Relaxed point defects in Zr6Ni16Ge7 (Fm-3m)

Each is one defect in a periodic cell, named by the atoms that it adds and removes. Nearby atoms may have rearranged, and its site needn't be the most stable one. Unless it was free, the lattice is the bulk crystal's, which may come from another functional.

One interstitial C atom (CGe14Ni32Zr12), relaxed in r2SCAN with the lattice free:
59
Lattice="-5.7854 0 5.7854 5.7854 0 5.7854 0 11.5719 0" pbc="T T T"
Zr 0.002 0.025 2.295
Ge 0.002 2.913 2.858
Ge 0.002 8.71 2.858
Zr 0.002 5.811 3.349
Ni -1.953 3.858 3.798
Ni 1.958 3.858 3.798
Ni -1.953 7.765 3.798
Ni 1.958 7.765 3.798
Ni -1.372 1.402 4.38
Ni 1.377 1.402 4.38
Ni -1.372 10.221 4.38
Ni 1.377 10.221 4.38
Zr -3.457 0.025 5.754
Ge 0.002 0.025 5.754
Zr 3.462 0.025 5.754
Ge -2.894 2.913 5.754
Ge 2.898 2.913 5.754
Zr 0.002 3.411 5.754
Zr -2.403 5.811 5.754
Zr 2.408 5.811 5.754
Zr 0.002 8.212 5.754
Ge -2.894 8.71 5.754
Ge 2.898 8.71 5.754
Ni -1.372 1.402 7.129
Ni 1.377 1.402 7.129
Ni -4.407 4.44 7.13
Ni 4.412 4.44 7.13
Ni -4.407 7.183 7.13
Ni 4.412 7.183 7.13
Ni -1.372 10.221 7.129
Ni 1.377 10.221 7.129
Ni -3.804 2.008 7.733
Ni 3.809 2.008 7.733
Ni -1.953 3.858 7.71
Ni 1.958 3.858 7.71
Ni -1.953 7.765 7.71
Ni 1.958 7.765 7.71
Ni -3.804 9.615 7.733
Ni 3.809 9.615 7.733
Zr 0.002 5.811 8.159
Ge -2.89 0.025 8.647
Ge 2.895 0.025 8.647
Ge -2.89 5.811 8.647
Ge 2.895 5.811 8.647
Ge 0.002 2.913 8.65
Ge 0.002 8.71 8.65
Zr 0.002 0.025 9.213
Ni -1.976 2.008 9.561
Ni 1.981 2.008 9.561
Ni -1.976 9.615 9.561
Ni 1.981 9.615 9.561
Ni -1.373 4.44 10.164
Ni 1.378 4.44 10.164
Ni -1.373 7.183 10.164
Ni 1.378 7.183 10.164
C 0.002 0.025 11.539
Zr 0.002 2.352 11.539
Ge 0.002 5.811 11.539
Zr 0.002 9.27 11.539
